Relaxed structures: NiSn with Pb on 4 of 10 Sn sites

The cell and atoms relaxed within their starting symmetry. The learned potential PET-MAD chose the sites of any additives.

The crystal (Ni10Pb4Sn6), relaxed in r2SCAN:
{"group": "C2/c", "cell": {"a": 15.735, "b": 6.95, "c": 6.466, "beta": 91.87}, "sites": [["Ni", "4d", 0.25, 0.25, 0.5], ["Ni", "8f", 0.051, 0.238, 0.0977], ["Ni", "8f", 0.1519, 0.2406, 0.8044], ["Pb", "8f", 0.0997, 0.4157, 0.4501], ["Sn", "4e", 0, 0.0831, 0.75], ["Sn", "8f", 0.2012, 0.0826, 0.1511]]}
